Relaxed structures from a DFT study of these cases:
- W on Ga's site with added H near the interface of amorphous HfO2 on amorphous InGa3Zn2O8
- W on Ga's site near the interface of amorphous HfO2 on amorphous InGa3Zn2O8

They can include metastable forms and reference structures, such as a clean host or a free molecule. Learned potentials proposed many of the starting structures, and made any amorphous part.

A periodic cell (Ga29Hf40In10O160WZn20, charge +2, net moment 1 μB), relaxed in r2SCAN:
260
Lattice="11 0 0 0 11 0 0 0 25.96" pbc="T T T"
Ga 0.923 4.835 0.191
O 0.669 1.296 0.315
Ga 1.87 9.311 0.496
O 4.327 10.952 0.632
O 4.577 5.718 0.699
O 0.664 7.95 0.771
O 10.319 5.791 0.941
O 3.506 8.423 0.879
Zn 4.812 1.853 0.952
In 9.779 2.406 1.047
O 7.73 9.929 1.332
Zn 7.318 0.815 1.725
O 1.885 5.46 1.687
O 7.234 5.83 1.703
Zn 7.134 7.924 1.758
In 9.821 9.792 1.817
O 1.054 10.307 1.867
Ga 1.432 1.249 2.073
O 3.191 1.975 2.128
O 6.257 2.557 2.116
Zn 5.785 4.519 2.055
Ga 4.558 9.717 2.052
O 0.637 2.99 2.341
Ga 0.55 6.727 2.269
O 9.108 7.745 2.277
O 9.379 0.828 2.436
In 3.514 6.717 2.416
O 8.924 3.658 2.508
Ga 8.954 5.53 2.495
Zn 2.688 3.787 2.661
O 5.282 8.016 2.811
O 5.803 10.992 2.972
O 1.74 7.803 3.169
O 4.312 4.832 3.33
O 3.378 10.098 3.417
O 10.634 5.729 3.548
Zn 4.084 0.947 3.624
Zn 7.611 2.781 3.587
Ga 1.545 9.623 3.653
Ga 0.247 4.012 3.867
O 1.194 0.675 3.99
O 10.339 9.577 3.99
O 8.219 5.969 4.263
In 10.101 0.746 4.447
In 9.069 7.884 4.424
O 1.98 4.211 4.542
Ga 6.758 10.563 4.461
Ga 5.487 7.779 4.657
O 7.123 8.796 4.678
O 3.538 6.835 4.809
O 8.033 0.886 4.915
O 10.289 2.876 4.962
O 6.662 3.443 5.07
Ga 3.571 4.975 5.109
O 3.723 1.779 5.256
Ga 7.244 5.087 5.498
O 1.702 9.346 5.548
O 5.904 6.313 5.664
O 5.907 0.129 6.005
In 1.95 0.994 5.956
Ga 2.803 7.99 6.014
Zn 5.13 2.714 6.071
O 4.613 8.607 6.326
O 9.759 7.796 6.401
O 10.785 0.238 6.493
Zn 0.005 9.261 6.479
Ga 7.471 1.032 6.74
Ga 10.567 3.19 6.733
O 4.17 4.354 6.776
O 10.675 4.984 7.092
Ga 4.745 10.292 7.113
O 1.184 2.485 7.239
O 7.971 5.107 7.245
Zn 5.729 7.172 7.334
Ga 9.333 6.337 7.396
O 9.159 2.207 7.524
O 3.039 10.886 7.457
O 6.34 2.252 7.575
O 2.13 7.318 7.601
O 8.253 10.665 7.808
Zn 1.077 5.707 8.054
Ga 9.917 0.481 8.161
O 7.258 7.616 8.369
O 0.389 9.678 8.52
In 7.822 3.465 8.638
Ga 4.545 4.44 8.622
O 5.651 10.343 8.72
O 4.652 6.382 8.793
Zn 2.018 2.406 8.884
Ga 7.359 9.383 8.924
Ga 2.166 10.158 8.922
O 10.213 6.696 9.065
Zn 5.488 1.364 9.219
O 3.93 2.79 9.239
Ga 3.046 7.194 9.256
O 2.194 5.575 9.628
Ga 10.543 8.478 9.623
O 6.187 4.484 9.667
O 3.384 8.954 9.679
O 2.09 0.597 10.015
O 9.914 0.858 9.976
O 7.223 1.88 10.017
O 8.942 9.184 10.106
In 6.375 6.604 10.185
O 8.889 4.06 10.472
O 1.223 2.934 10.591
Ga 9.57 5.778 10.604
O 6.391 8.86 10.659
O 0.946 8.03 10.811
Ga 4.763 9.842 10.767
O 4.9 0.679 11.011
Ga 8.351 0.838 11.007
Zn 0.538 0.961 11.057
Ga 1.67 4.62 11.169
O 8.21 6.786 11.21
In 3.335 2.008 11.323
Zn 6.849 3.357 11.36
O 0.015 5.358 11.663
Ga 7.989 8.66 11.75
O 3.323 4.083 11.815
O 5.047 6.637 11.815
In 9.806 3.29 12.297
O 8.146 10.499 12.257
O 4.165 9.335 12.45
O 7.988 2.033 12.509
O 0.318 9.979 12.454
Ga 4.597 5.083 12.608
O 10.679 1.47 12.695
W 0.928 8.298 12.653
O 6.006 3.942 12.946
O 2.531 1.121 13.021
O 2.032 6.68 12.95
Zn 5.515 8.08 13.136
O 10.455 7.531 13.261
Zn 9.784 10.846 13.35
O 0.938 3.752 13.382
O 7.425 8.104 13.41
O 9.325 4.708 13.716
Zn 3.353 10.47 13.688
Hf 0.25 5.551 13.872
Hf 6.987 1.165 14.172
Hf 1.184 1.948 14.258
O 1.883 8.764 14.262
O 4.331 5.363 14.458
Zn 8.195 6.843 14.609
Hf 3.159 7.039 14.813
O 8.543 0.094 14.874
O 5.176 2.025 14.863
O 4.886 8.056 14.998
Hf 5.804 4.008 15.106
O 0.397 0.155 15.225
O 10.307 2.496 15.217
O 7.606 2.73 15.221
O 1.657 5.739 15.343
O 5.963 10.663 15.251
O 7.27 5.361 15.576
O 10.142 5.931 15.636
O 3.057 10.699 15.565
O 2.318 2.607 15.715
Hf 9.137 4.117 15.787
Hf 9.735 0.877 16.216
O 7.937 7.936 16.223
Hf 1.357 9.651 16.33
Hf 4.563 0.76 16.384
Hf 6.178 8.938 16.415
O 2.597 7.79 16.648
O 10.938 8.135 16.727
O 0.065 4.026 17.101
O 5.438 4.083 17.063
Hf 0.715 6.272 17.085
Hf 1.914 3.162 17.523
O 10.334 10.413 17.526
O 8.447 4.383 17.649
O 5.461 7.364 17.609
O 6.076 1.308 17.663
O 4.86 9.946 17.701
Hf 6.84 5.778 17.794
Hf 9.137 8.547 17.788
O 9.402 1.855 17.939
O 7.539 9.845 17.891
O 3.571 1.928 17.978
O 2.289 5.09 18.022
O 2.202 10.114 18.004
Hf 3.644 8.222 18.452
O 1.009 1.676 18.561
O 8.246 6.933 18.713
Hf 5.393 2.944 18.821
Hf 10.023 3.693 18.89
O 10.755 5.827 18.873
O 1.658 7.644 19.056
Hf 6.578 0.11 19.312
Hf 10.221 0.474 19.3
Hf 2.785 0.506 19.434
O 6.088 4.907 19.408
O 10.139 8.519 19.585
O 3.847 6.603 19.729
O 7.031 2.202 19.835
O 4.758 0.999 20.032
Hf 1.816 5.753 19.953
O 0.862 3.9 20.12
O 3.425 9.529 20.103
O 8.854 4.585 20.22
O 8.487 10.896 20.18
O 0.873 10.834 20.294
O 4.266 3.496 20.424
O 9.937 2.165 20.474
Hf 9.488 6.535 20.453
Hf 0.943 8.822 20.616
O 6.253 9.81 20.944
O 2.453 1.691 21.125
Hf 4.785 5.385 21.172
O 0.425 6.805 21.293
O 8.119 7.72 21.342
Hf 7.713 3.313 21.371
Hf 0.644 2.388 21.523
O 2.69 5.592 21.754
Hf 8.193 9.661 21.849
Hf 4.471 9.072 21.871
Hf 4.304 2.063 22.022
O 6.678 4.928 21.978
O 5.381 7.213 22.032
O 10.347 9.491 21.979
O 2.36 8.438 22.124
O 9.169 5.677 22.429
O 6.312 2.163 22.514
O 4.288 10.994 22.508
O 4.309 4.007 22.894
O 8.776 2.833 23.002
Hf 7.302 6.686 22.952
O 0.539 3.555 23.091
Hf 1.693 6.771 23.104
O 0.496 0.977 23.184
O 7.304 8.714 23.515
O 8.759 10.783 23.525
Hf 10.76 10.189 23.792
Hf 9.684 4.438 23.934
O 3.23 1.737 24.012
O 0.374 8.21 23.965
O 4.345 8.936 24.002
Hf 7.169 2.185 24.43
O 3.17 6.366 24.395
O 0.372 5.798 24.52
O 5.869 5.959 24.452
Hf 3.972 10.872 24.538
Hf 1.321 2.204 24.636
O 6.117 0.305 24.672
O 8.576 6.471 24.706
Hf 4.202 4.479 24.797
O 1.953 10.273 24.901
O 8.099 3.884 25.146
Hf 7.559 9.979 25.17
Hf 4.707 7.457 25.335
O 5.477 2.991 25.393
Hf 10.248 7.36 25.408
O 10.743 3.48 25.502
O 2.386 3.828 25.463
O 9.68 9.409 25.536
Zn 7.238 5.461 25.807
O 8.256 1.211 25.879
O 6.363 8.373 25.944

A periodic cell (Ga29Hf40In10O160WZn20, charge +2, net moment 1 μB), relaxed in r2SCAN:
260
Lattice="11 0 0 0 11 0 0 0 25.96" pbc="T T T"
O 6.358 8.369 0.005
Ga 0.922 4.842 0.202
O 0.676 1.318 0.349
Ga 1.859 9.348 0.541
O 4.563 5.733 0.736
O 4.304 10.979 0.658
O 0.61 8.02 0.812
O 3.496 8.448 0.91
Zn 4.802 1.877 0.985
O 10.319 5.822 0.953
In 9.777 2.433 1.081
O 7.733 9.948 1.339
Zn 7.32 0.842 1.726
O 1.874 5.488 1.701
O 7.222 5.855 1.718
Zn 7.121 7.957 1.793
In 9.821 9.807 1.837
O 1.068 10.35 1.929
Ga 1.435 1.277 2.107
O 6.253 2.607 2.144
Zn 5.744 4.564 2.07
Ga 4.527 9.757 2.09
O 3.187 2.008 2.171
Ga 0.547 6.763 2.28
O 9.082 7.769 2.339
O 0.626 3.014 2.37
O 9.379 0.855 2.468
Ga 8.938 5.596 2.528
In 3.502 6.748 2.456
O 8.945 3.71 2.559
Zn 2.668 3.816 2.708
O 5.26 8.057 2.861
O 5.796 0.035 2.971
O 1.742 7.846 3.174
O 4.277 4.872 3.384
O 3.376 10.146 3.485
Zn 7.586 2.856 3.613
O 10.625 5.784 3.569
Zn 4.087 0.992 3.687
Ga 1.535 9.657 3.728
Ga 0.189 4.048 3.869
O 10.329 9.629 4.005
O 1.191 0.736 4.059
O 8.21 6.03 4.3
In 10.095 0.785 4.496
In 9.087 7.932 4.49
Ga 6.76 10.611 4.456
O 1.919 4.237 4.582
Ga 5.475 7.846 4.707
O 7.12 8.851 4.708
O 8.019 0.947 4.919
O 3.493 6.866 4.872
O 10.273 2.943 5.025
O 6.677 3.512 5.133
O 3.708 1.973 5.236
Ga 3.493 5.017 5.16
Ga 7.243 5.169 5.549
O 1.642 9.323 5.601
O 5.889 6.382 5.704
O 5.85 0.206 5.954
In 1.923 1.267 5.98
Zn 5.091 2.878 6.132
Ga 2.774 8.013 6.086
O 4.588 8.658 6.359
O 9.728 7.895 6.477
O 10.808 0.319 6.562
Zn 0.009 9.321 6.642
Ga 7.403 1.107 6.721
Ga 10.465 3.379 6.79
O 4.086 4.476 6.858
Ga 4.727 10.36 7.102
O 1.09 2.66 7.305
O 10.481 5.126 7.308
O 7.891 5.211 7.313
O 3.034 0.042 7.397
Zn 5.653 7.174 7.4
O 9.075 2.323 7.532
O 6.272 2.296 7.583
Ga 9.091 6.624 7.635
O 2.07 7.394 7.679
O 8.247 10.745 7.738
Ga 9.85 0.637 8.147
Zn 0.961 5.858 8.111
O 7.349 7.636 8.269
In 7.694 3.569 8.641
O 0.422 9.746 8.646
O 5.721 10.416 8.653
Ga 4.234 4.583 8.761
Ga 7.371 9.424 8.837
O 4.566 6.563 8.889
Ga 2.195 10.297 8.864
Zn 1.796 2.501 9.014
Zn 5.438 1.462 9.217
O 10.215 6.926 9.222
O 3.774 2.815 9.264
Ga 2.895 7.336 9.39
O 2.337 5.425 9.509
O 3.476 9.129 9.506
O 6.026 4.539 9.657
Ga 10.603 8.712 9.947
O 2.033 0.704 10.018
O 9.876 0.928 9.975
O 7.174 1.98 10.022
O 8.829 9.302 10.074
In 6.298 6.586 10.218
O 8.853 4.141 10.463
O 0.886 3.064 10.638
O 6.323 8.789 10.566
Ga 9.572 5.839 10.654
O 1.458 7.877 10.667
Ga 4.768 9.844 10.716
O 4.907 0.667 10.959
Ga 8.284 0.878 10.962
Zn 0.484 0.498 11.081
Ga 1.692 4.646 11.136
O 8.155 6.817 11.182
In 3.344 1.954 11.331
Zn 7.061 3.463 11.437
O 0.094 5.502 11.63
Ga 7.899 8.694 11.684
O 10.951 9.579 11.734
O 3.312 4.016 11.779
O 5.047 6.577 11.893
In 10.099 3.132 12.073
O 7.9 10.567 12.225
O 4.181 9.279 12.384
O 8.158 2.058 12.466
W 1.186 8.129 12.542
Ga 4.574 5.004 12.629
O 10.764 1.197 12.703
O 6.006 3.884 12.922
O 2.227 6.517 12.934
O 2.562 1.008 12.988
Zn 5.532 8.048 13.143
Zn 9.754 10.577 13.147
O 0.976 3.657 13.311
O 10.671 7.542 13.312
O 7.469 8.125 13.39
O 9.452 4.509 13.592
Zn 3.367 10.357 13.682
Hf 0.253 5.497 13.817
Hf 7.085 1.025 14.071
Hf 1.211 1.859 14.225
O 2.004 8.661 14.215
O 4.36 5.229 14.491
Zn 8.216 6.828 14.593
O 5.248 1.91 14.775
Hf 3.222 6.915 14.842
O 8.651 10.951 14.758
O 4.931 7.977 14.992
Hf 5.87 3.885 15.067
O 0.48 0.052 15.223
O 10.386 2.395 15.199
O 7.677 2.585 15.172
O 6.054 10.589 15.249
O 1.653 5.658 15.31
O 7.33 5.257 15.464
O 10.119 5.867 15.55
O 3.14 10.595 15.563
O 2.379 2.516 15.667
Hf 9.171 4.014 15.691
Hf 9.784 0.765 16.148
Hf 4.626 0.711 16.335
O 7.933 7.816 16.251
Hf 1.417 9.55 16.308
Hf 6.202 8.871 16.431
O 2.625 7.702 16.654
O 10.957 8.053 16.714
O 5.502 4.006 17.027
Hf 0.701 6.176 17.039
O 0.085 3.983 17.053
Hf 1.945 3.098 17.463
O 10.346 10.335 17.51
O 6.103 1.257 17.649
O 8.486 4.329 17.578
O 5.47 7.291 17.601
O 4.908 9.894 17.717
Hf 6.876 5.711 17.753
Hf 9.167 8.476 17.786
O 9.446 1.789 17.874
O 3.603 1.881 17.945
O 7.572 9.778 17.876
O 2.286 5.025 18.004
O 2.235 10.054 17.983
O 1.044 1.641 18.53
Hf 3.663 8.17 18.457
O 8.254 6.868 18.72
Hf 5.412 2.895 18.806
Hf 10.032 3.644 18.845
O 10.764 5.779 18.852
O 1.679 7.613 19.078
Hf 6.583 0.052 19.29
Hf 10.226 0.433 19.262
Hf 2.798 0.468 19.408
O 6.114 4.858 19.373
O 10.143 8.457 19.586
O 3.858 6.537 19.703
O 7.042 2.155 19.831
Hf 1.815 5.71 19.936
O 4.766 0.963 20.019
O 0.851 3.871 20.131
O 3.451 9.493 20.102
O 8.865 4.53 20.191
O 8.497 10.845 20.154
O 0.881 10.787 20.254
O 9.954 2.116 20.44
O 4.285 3.462 20.416
Hf 9.487 6.485 20.446
Hf 0.943 8.784 20.614
O 6.258 9.782 20.943
O 2.452 1.653 21.11
Hf 4.786 5.354 21.155
O 0.423 6.764 21.295
Hf 7.71 3.289 21.36
O 8.136 7.692 21.351
Hf 0.643 2.359 21.513
O 2.695 5.573 21.744
Hf 8.194 9.638 21.843
Hf 4.476 9.059 21.881
Hf 4.301 2.037 22.014
O 6.674 4.91 21.964
O 5.372 7.19 22.025
O 10.348 9.474 21.977
O 2.364 8.417 22.125
O 9.153 5.635 22.421
O 6.306 2.151 22.519
O 4.297 10.98 22.523
O 4.303 3.986 22.895
Hf 7.289 6.67 22.949
O 8.775 2.808 22.995
O 0.532 3.529 23.094
Hf 1.698 6.752 23.097
O 0.495 0.961 23.197
O 7.276 8.705 23.509
O 8.749 10.766 23.523
Hf 10.753 10.178 23.79
Hf 9.69 4.414 23.92
O 3.222 1.726 24.014
O 0.391 8.206 23.971
O 4.336 8.929 24.023
Hf 7.16 2.188 24.437
O 3.171 6.358 24.403
O 0.372 5.792 24.522
O 5.858 5.957 24.472
Hf 1.318 2.197 24.649
Hf 3.968 10.868 24.556
O 6.117 0.302 24.7
O 8.573 6.499 24.699
Hf 4.2 4.475 24.788
O 1.949 10.285 24.933
O 8.082 3.906 25.117
Hf 7.553 9.961 25.169
O 5.469 2.992 25.409
Hf 10.253 7.359 25.403
Hf 4.695 7.455 25.363
O 10.735 3.49 25.521
O 2.383 3.829 25.471
O 9.667 9.409 25.535
Zn 7.254 5.483 25.82
O 8.258 1.248 25.901

A periodic cell (Ga29Hf40In10O160WZn20, net moment 1 μB), relaxed in r2SCAN:
260
Lattice="11 0 0 0 11 0 0 0 25.96" pbc="T T T"
O 6.298 8.377 0.003
Ga 0.852 4.847 0.198
O 0.618 1.323 0.361
Ga 1.812 9.342 0.54
O 4.258 10.974 0.648
O 4.519 5.732 0.714
O 0.577 8.001 0.786
O 3.449 8.444 0.903
Zn 4.761 1.874 0.982
O 10.259 5.819 0.953
In 9.735 2.422 1.091
O 7.679 9.961 1.329
Zn 7.274 0.849 1.718
O 1.83 5.489 1.681
O 7.181 5.853 1.71
Zn 7.083 7.959 1.79
In 9.772 9.829 1.835
O 1.022 10.345 1.918
Ga 1.392 1.272 2.122
O 6.227 2.589 2.12
Zn 5.735 4.545 2.092
Ga 4.487 9.748 2.082
O 3.146 2.001 2.158
Ga 0.51 6.762 2.271
O 9.053 7.785 2.303
O 0.588 3.015 2.373
O 9.325 0.862 2.488
O 8.894 3.704 2.541
Ga 8.903 5.584 2.518
In 3.467 6.737 2.456
Zn 2.629 3.813 2.689
O 5.232 8.051 2.836
O 5.75 0.027 2.965
O 1.704 7.842 3.161
O 4.252 4.852 3.35
O 3.326 10.136 3.466
Zn 7.583 2.801 3.611
O 10.595 5.774 3.556
Zn 4.045 0.977 3.683
Ga 1.483 9.649 3.732
Ga 0.172 4.046 3.888
O 10.32 9.632 3.978
O 1.171 0.728 4.061
O 8.186 6.039 4.27
Ga 6.727 10.597 4.44
In 10.086 0.763 4.54
In 9.087 7.934 4.473
O 1.909 4.25 4.555
Ga 5.465 7.822 4.683
O 7.109 8.836 4.665
O 3.494 6.845 4.827
O 8.008 0.908 4.949
O 10.252 2.92 5.024
O 6.622 3.518 5.056
Ga 3.504 4.987 5.147
O 3.698 1.964 5.227
Ga 7.242 5.14 5.517
O 1.62 9.291 5.599
O 5.894 6.361 5.68
O 5.82 0.164 5.951
In 1.936 1.221 6.008
Zn 5.113 2.83 6.126
Ga 2.779 7.992 6.052
O 4.595 8.625 6.331
O 9.748 7.902 6.439
O 10.863 0.303 6.633
Zn 0.041 9.296 6.749
Ga 7.383 0.969 6.759
Ga 10.521 3.366 6.786
O 4.111 4.437 6.827
O 10.59 5.154 7.118
Ga 4.715 10.3 7.135
O 1.167 2.696 7.286
O 7.943 5.16 7.258
Zn 5.772 7.2 7.364
O 3.024 10.997 7.409
Ga 9.177 6.545 7.534
O 6.354 2.279 7.552
O 9.196 2.342 7.633
O 2.128 7.351 7.652
O 8.343 10.717 7.779
Zn 1.041 5.776 8.085
Ga 9.903 0.657 8.234
O 7.44 7.622 8.268
O 5.842 10.422 8.575
In 7.753 3.551 8.651
Ga 4.266 4.543 8.733
O 4.684 6.52 8.819
O 0.443 9.623 8.761
Ga 7.436 9.396 8.88
Ga 2.199 10.262 8.906
Zn 1.818 2.518 9.021
O 10.214 6.793 9.119
Zn 5.527 1.421 9.165
O 3.824 2.76 9.211
Ga 3.07 7.312 9.287
O 2.425 5.349 9.449
O 3.614 9.16 9.386
O 6.071 4.499 9.652
O 2.04 0.721 10.021
O 7.252 1.943 10.035
Ga 10.529 8.507 10.022
O 9.913 0.909 10.098
In 6.382 6.559 10.196
O 8.861 9.375 10.199
O 8.911 4.157 10.514
O 6.382 8.768 10.532
O 0.814 3.162 10.588
Ga 9.62 5.858 10.66
Ga 4.824 9.8 10.729
O 2.046 7.784 10.776
O 4.984 0.623 10.862
Ga 8.28 0.791 11.047
Zn 0.53 0.512 11.141
Ga 1.744 4.651 11.148
O 8.204 6.839 11.193
In 3.474 1.913 11.261
Zn 7.078 3.391 11.439
O 0.251 5.771 11.589
O 3.396 3.992 11.691
O 5.027 6.654 11.803
Ga 7.893 8.714 11.77
In 10.103 3.071 12.022
W 0.946 7.935 12.207
O 0.641 9.773 12.23
O 7.719 10.572 12.319
O 4.366 9.333 12.43
O 8.206 2.042 12.505
Ga 4.59 5.074 12.51
O 10.896 1.279 12.812
O 6.097 4.079 12.859
O 2.754 0.983 12.964
O 2.084 6.476 13.029
O 1.175 3.731 13.219
Zn 5.56 8.013 13.19
O 10.564 7.433 13.348
O 7.481 8.066 13.445
Zn 10.437 10.478 13.601
O 9.653 4.323 13.673
Zn 3.311 10.204 13.69
Hf 0.305 5.506 13.88
Hf 7.363 0.787 14.118
Hf 1.453 1.974 14.107
O 2.011 8.65 14.31
O 4.314 5.29 14.379
O 5.656 2.055 14.675
Zn 8.396 6.885 14.652
Hf 3.135 6.975 14.836
O 8.937 10.695 14.784
Hf 5.82 4.07 14.951
O 4.878 7.987 15.018
O 0.608 0.045 15.17
O 8.357 2.153 15.341
O 7.45 5.131 15.345
O 6.092 10.642 15.302
O 1.657 5.58 15.433
O 2.861 2.443 15.515
O 0.055 2.491 15.571
O 10.098 5.936 15.566
O 3.306 10.602 15.598
Hf 9.265 4.009 15.789
Hf 9.887 0.919 16.139
Hf 4.566 1.056 16.109
Hf 1.503 9.52 16.211
O 7.804 7.742 16.316
Hf 6.111 8.901 16.487
O 2.598 7.647 16.714
O 10.94 8.135 16.713
O 5.511 4.011 16.946
O 10.974 4.184 17.149
Hf 0.693 6.269 17.121
Hf 1.801 3.094 17.168
O 10.182 10.423 17.497
O 5.915 1.248 17.604
O 8.437 4.367 17.598
O 5.385 7.227 17.583
Hf 6.848 5.747 17.776
Hf 9.116 8.527 17.759
O 9.449 1.884 17.899
O 3.498 1.999 17.901
O 7.521 9.795 17.855
O 2.219 10.072 17.947
O 4.965 9.738 18.02
O 2.205 4.886 18.067
O 1.019 1.754 18.426
Hf 3.628 8.145 18.498
O 8.211 6.909 18.749
Hf 5.295 2.93 18.76
Hf 9.993 3.7 18.92
O 10.717 5.835 18.922
O 1.603 7.569 19.048
Hf 6.384 10.989 19.23
Hf 10.046 0.439 19.261
Hf 2.67 0.552 19.312
O 6.027 4.886 19.356
O 10.099 8.521 19.556
O 3.784 6.534 19.741
O 6.907 2.164 19.776
O 4.618 0.965 19.987
Hf 1.741 5.673 19.963
O 8.338 10.851 20.138
O 8.774 4.573 20.223
O 3.223 9.481 20.152
O 0.762 10.857 20.181
O 0.685 3.918 20.281
O 4.23 3.477 20.425
O 9.838 2.119 20.457
Hf 9.437 6.538 20.466
Hf 0.938 8.832 20.571
O 6.133 9.786 20.955
O 2.347 1.686 21.097
Hf 4.72 5.358 21.185
Hf 7.603 3.271 21.312
O 0.378 6.829 21.297
O 8.051 7.726 21.344
Hf 0.53 2.323 21.543
O 2.618 5.58 21.773
Hf 8.089 9.665 21.831
Hf 4.358 9.071 21.885
O 10.274 9.52 21.943
Hf 4.202 2.039 21.992
O 6.62 4.919 21.959
O 5.293 7.205 22.032
O 2.264 8.453 22.184
O 9.112 5.701 22.444
O 6.221 2.146 22.496
O 4.203 10.993 22.518
O 4.237 3.99 22.899
O 8.693 2.828 22.954
Hf 7.225 6.689 22.951
O 0.45 3.509 23.123
Hf 1.61 6.772 23.104
O 0.423 0.952 23.218
O 7.21 8.716 23.512
O 8.668 10.779 23.511
Hf 10.665 10.169 23.772
Hf 9.621 4.416 23.904
O 3.145 1.733 24.011
O 0.275 8.203 23.961
O 4.276 8.944 24.022
Hf 7.094 2.192 24.412
O 3.099 6.373 24.406
O 0.294 5.798 24.525
O 5.793 5.964 24.454
Hf 3.898 10.88 24.556
O 6.051 0.311 24.682
Hf 1.249 2.201 24.66
O 8.486 6.519 24.716
Hf 4.133 4.485 24.796
O 1.893 10.279 24.932
O 8.006 3.915 25.083
Hf 7.486 9.973 25.169
O 5.405 2.993 25.392
Hf 10.169 7.365 25.42
Hf 4.635 7.462 25.356
O 10.657 3.496 25.524
O 2.315 3.834 25.466
O 9.598 9.419 25.53
Zn 7.174 5.479 25.815
O 8.202 1.256 25.876
